Relaxed surfaces of InZnGaO4 (P21/m)

Miller indices refer to the conventional cell with roughly a = 5.7 Å, b = 3.3 Å, c = 8.8 Å, beta = 102.5°. A slab's termination, or an adsorbate's site, needn't be the most stable one. Unless it was free, the lattice is the bulk crystal's, which may come from another functional.

A (001) slab (4 Ga, 4 In, 16 O and 4 Zn atoms), relaxed in r2SCAN+rVV10:
28
Lattice="3.2709 0 0 0 5.7472 0 0 0 29.5297" pbc="T T F"
O 0.818 1.546 7.029
O 2.453 4.233 7.104
Zn 2.453 0.518 7.385
Ga 0.818 3.331 7.467
O 2.453 0.474 9.389
O 0.818 3.35 9.375
In 0.818 1.411 10.425
In 2.453 4.337 10.48
O 2.453 2.396 11.527
O 0.818 5.276 11.52
Ga 2.453 2.408 13.438
Zn 0.818 5.25 13.527
O 0.818 1.534 13.753
O 2.453 4.193 13.807
O 0.818 5.366 15.722
O 2.453 2.278 15.777
Zn 2.453 4.309 16.002
Ga 0.818 1.404 16.092
O 0.818 1.416 18.003
O 2.453 4.283 18.01
In 0.818 5.222 19.05
In 2.453 2.401 19.105
O 0.818 3.338 20.14
O 2.453 0.462 20.155
Ga 2.453 0.481 22.063
Zn 0.818 3.294 22.145
O 0.818 5.326 22.426
O 2.453 2.266 22.501

A (001) slab (6 Ga, 6 In, 24 O and 6 Zn atoms), relaxed in r2SCAN+rVV10 with the first 18 atoms held:
42
Lattice="3.2709 0 0 0 5.7472 0 0 0 38.0804" pbc="T T F"
O 0.818 1.537 13.766
O 2.453 4.19 13.809
O 0.818 5.369 15.721
O 2.453 2.275 15.764
Zn 2.453 4.312 15.991
Ga 0.818 1.406 16.073
O 0.818 1.42 17.979
O 2.453 4.281 17.992
In 0.818 5.223 19.006
In 2.453 2.401 19.074
O 2.453 0.456 20.101
O 0.818 3.343 20.089
Ga 2.453 0.471 22.008
Zn 0.818 3.311 22.09
O 0.818 5.348 22.316
O 2.453 2.255 22.36
O 2.453 0.34 24.315
O 0.818 3.433 24.271
O 0.818 1.543 7.037
O 2.453 4.23 7.111
Zn 2.453 0.515 7.392
Ga 0.818 3.328 7.475
O 2.453 0.47 9.396
O 0.818 3.347 9.382
In 0.818 1.409 10.431
In 2.453 4.334 10.488
O 2.453 2.392 11.535
O 0.818 5.274 11.526
Ga 2.453 2.405 13.447
Zn 0.818 5.249 13.531
Zn 2.453 2.375 24.549
Ga 0.818 5.218 24.634
O 0.818 5.232 26.546
O 2.453 2.349 26.554
In 2.453 0.468 27.649
In 0.818 3.29 27.592
O 0.818 1.406 28.684
O 2.453 4.276 28.698
Ga 2.453 4.296 30.606
Zn 0.818 1.362 30.689
O 2.453 0.333 31.043
O 0.818 3.394 30.969
